Relaxed point defects in NbAlO3 (P-62m)

Each is one defect in a periodic cell, named by the atoms that it adds and removes. Nearby atoms may have rearranged, and its site needn't be the most stable one. Unless it was free, the lattice is the bulk crystal's, which may come from another functional.

One interstitial H atom (Al24HNb24O72, charge +1), loosely relaxed in r2SCAN:
121
Lattice="10.0679 0 0 5.034 8.7191 0 0 0 14.3491" pbc="T T T"
O 6.567 -0.001 1.333
O 4.255 1.334 1.339
O 9.286 1.333 1.339
O 6.768 3.018 1.335
O 11.806 3.021 1.335
O 4.052 4.358 1.334
O 9.087 4.359 1.335
O 6.774 5.695 1.337
O 11.802 5.698 1.34
O 9.288 7.385 1.335
O 14.318 7.382 1.337
O 6.574 8.717 1.337
Al 5.032 0.001 2.516
Al 7.543 4.36 2.592
Al 12.577 4.357 2.592
Al 15.09 8.718 2.593
O 10.88 1.414 3.549
O 3.329 2.938 3.544
O 8.361 2.941 3.549
O 5.908 4.359 3.549
O 8.364 5.779 3.544
O 13.395 5.775 3.549
O 5.846 7.302 3.549
O 13.453 8.717 3.545
O 5.828 1.388 3.584
O 10.941 4.357 3.55
O 10.86 7.33 3.588
O 8.468 8.717 3.602
Al 2.504 1.459 4.021
Al 7.55 1.454 4.019
Al 5.025 2.914 4.018
Al 10.06 2.904 4.023
Al 5.026 5.812 4.023
Al 10.058 5.802 4.019
Al 7.538 7.257 4.021
Al 12.584 7.262 4.02
H 9.983 8.702 4.897
O 7.54 1.441 5.813
O 2.516 1.452 5.815
O 5.022 2.9 5.813
O 10.061 2.904 5.816
O 5.026 5.811 5.816
O 10.053 5.816 5.814
O 7.554 7.262 5.815
O 12.576 7.273 5.814
O 7.543 4.358 5.917
O 12.576 4.358 5.918
O 10.049 8.717 5.871
O 15.095 8.717 5.916
Nb 9.24 1.421 7.172
Nb 4.187 1.456 7.188
Nb 6.725 2.935 7.173
Nb 11.755 2.933 7.174
Nb 4.153 4.358 7.173
Nb 9.187 4.354 7.173
Nb 6.72 5.781 7.175
Nb 11.757 5.78 7.173
Nb 9.222 7.259 7.19
Nb 14.275 7.294 7.172
Nb 6.667 8.715 7.173
Nb 11.732 8.716 7.184
O 7.543 4.357 8.424
O 12.576 4.359 8.423
O 10.057 8.718 8.39
O 15.094 8.717 8.425
O 7.545 1.448 8.528
O 2.506 1.453 8.532
O 5.027 2.909 8.53
O 10.06 2.904 8.523
O 5.025 5.81 8.523
O 10.058 5.805 8.531
O 7.542 7.261 8.532
O 12.581 7.266 8.529
Al 2.509 1.452 10.325
Al 7.546 1.451 10.323
Al 5.028 2.906 10.324
Al 10.062 2.903 10.317
Al 5.028 5.81 10.317
Al 10.062 5.808 10.325
Al 7.543 7.262 10.326
Al 12.58 7.263 10.323
O 5.846 1.415 10.784
O 10.879 1.415 10.79
O 3.329 2.94 10.791
O 8.364 2.94 10.788
O 5.908 4.359 10.789
O 10.942 4.355 10.788
O 8.364 5.775 10.791
O 13.398 5.774 10.788
O 5.845 7.299 10.79
O 10.879 7.3 10.784
O 8.425 8.717 10.785
O 13.458 8.717 10.79
Al 7.545 4.358 11.732
Al 12.579 4.358 11.732
Al 10.062 8.717 11.728
Al 15.095 8.717 11.733
O 4.252 1.336 12.992
O 9.287 1.335 13
O 6.772 3.024 13.002
O 11.805 3.02 13.003
O 4.052 4.359 13.003
O 9.087 4.358 13.002
O 6.773 5.697 13.001
O 11.805 5.693 12.999
O 9.285 7.382 12.997
O 14.319 7.381 13.002
O 6.567 8.717 13.003
O 11.603 8.718 12.998
Nb 3.311 0.004 14.335
Nb 5.88 1.487 14.329
Nb 10.911 1.483 14.342
Nb 3.366 2.875 14.34
Nb 8.403 2.876 14.342
Nb 5.83 4.364 14.341
Nb 10.864 4.356 14.341
Nb 8.401 5.839 14.341
Nb 13.434 5.842 14.342
Nb 5.875 7.231 14.342
Nb 10.916 7.23 14.33
Nb 13.382 8.718 14.339

One interstitial H atom (Al24HNb24O72, charge -1), loosely relaxed in r2SCAN:
121
Lattice="10.0679 0 0 5.034 8.7191 0 0 0 14.3491" pbc="T T T"
Nb 3.327 0.001 0.003
Nb 0.857 1.48 0.009
Nb 5.89 1.483 0
Nb 8.407 2.878 0.002
Nb 10.873 4.361 0
Nb 13.438 5.84 0.003
Nb 13.393 8.716 0.01
O 4.274 1.335 1.347
O 1.757 3.027 1.331
O 6.756 3.031 1.307
O 4.066 4.358 1.323
O 9.1 4.384 1.306
O 6.778 5.699 1.323
O 11.809 5.685 1.347
O 4.281 7.359 1.315
O 9.295 7.377 1.324
O 6.588 8.691 1.313
O 11.603 8.711 1.33
O 9.299 1.333 1.352
Al 7.516 4.421 2.6
Al 5.036 8.716 2.638
Al 2.491 4.312 2.65
Al 10.122 8.718 2.65
O 0.964 1.42 3.419
O 13.39 8.594 3.419
O 8.291 3.079 3.481
O 5.892 4.391 3.54
O 8.354 5.812 3.54
O 3.446 0.003 3.569
O 5.956 1.402 3.576
O 3.414 2.939 3.555
O 10.911 4.262 3.576
O 13.377 5.737 3.569
O 10.85 7.232 3.555
O 5.856 7.297 3.557
Al 2.579 1.47 4.03
Al 5.12 2.887 4.035
Al 10.042 5.729 4.035
Al 5.007 5.819 4.037
Al 12.539 7.22 4.031
Al 7.559 7.293 4.038
Al 7.732 1.459 4.062
Al 9.972 2.753 4.062
H 9.239 1.436 4.57
O 2.513 1.464 5.822
O 5.042 2.916 5.828
O 5.026 5.823 5.824
O 10.056 5.81 5.828
O 7.546 7.279 5.824
O 12.577 7.275 5.822
O 5.024 0.006 5.932
O 7.479 1.455 5.889
O 10.102 2.971 5.889
O 7.548 4.364 5.941
O 12.583 4.37 5.932
O 5.042 8.704 5.943
Nb 1.638 0.008 7.186
Nb 6.661 0.005 7.194
Nb 4.207 1.432 7.185
Nb 9.241 1.435 7.184
Nb 6.72 2.942 7.199
Nb 11.766 2.951 7.193
Nb 4.157 4.368 7.182
Nb 9.194 4.371 7.198
Nb 6.724 5.793 7.184
Nb 11.76 5.792 7.185
Nb 9.241 7.302 7.183
Nb 14.276 7.303 7.186
O 10.061 0.01 8.447
O 5.019 0.005 8.451
O 2.515 1.459 8.548
O 7.543 4.374 8.451
O 12.588 4.374 8.45
O 5.028 5.82 8.548
O 7.547 7.275 8.547
O 12.58 7.272 8.548
O 7.545 1.456 8.552
O 5.025 2.916 8.55
O 10.068 2.914 8.552
O 10.065 5.824 8.55
Al 2.515 1.454 10.327
Al 7.549 1.455 10.328
Al 5.03 2.908 10.328
Al 10.067 2.909 10.328
Al 5.033 5.815 10.326
Al 10.069 5.817 10.328
Al 7.55 7.268 10.326
Al 12.586 7.268 10.327
O 3.392 0.001 10.806
O 8.427 0.003 10.806
O 5.852 1.422 10.806
O 10.886 1.423 10.806
O 3.333 2.94 10.807
O 8.37 2.941 10.803
O 5.909 4.36 10.803
O 10.944 4.362 10.806
O 8.372 5.782 10.802
O 13.405 5.782 10.806
O 5.852 7.302 10.805
O 10.889 7.302 10.807
Al 5.034 0.002 11.748
Al 10.065 0.005 11.748
Al 7.551 4.359 11.74
Al 12.583 4.361 11.748
O 1.542 0.006 13.003
O 6.581 0 13.009
O 4.265 1.334 13.002
O 9.297 1.336 13.011
O 1.744 3.021 13.009
O 6.783 3.02 12.998
O 4.056 4.359 13
O 9.096 4.355 12.998
O 6.781 5.694 12.987
O 11.814 5.693 13.002
O 9.3 7.387 12.999
O 14.325 7.387 13.001
Nb 3.376 2.874 14.347
Nb 5.833 4.36 14.33
Nb 8.412 5.847 14.33
Nb 5.892 7.231 14.332
Nb 10.924 7.232 14.347
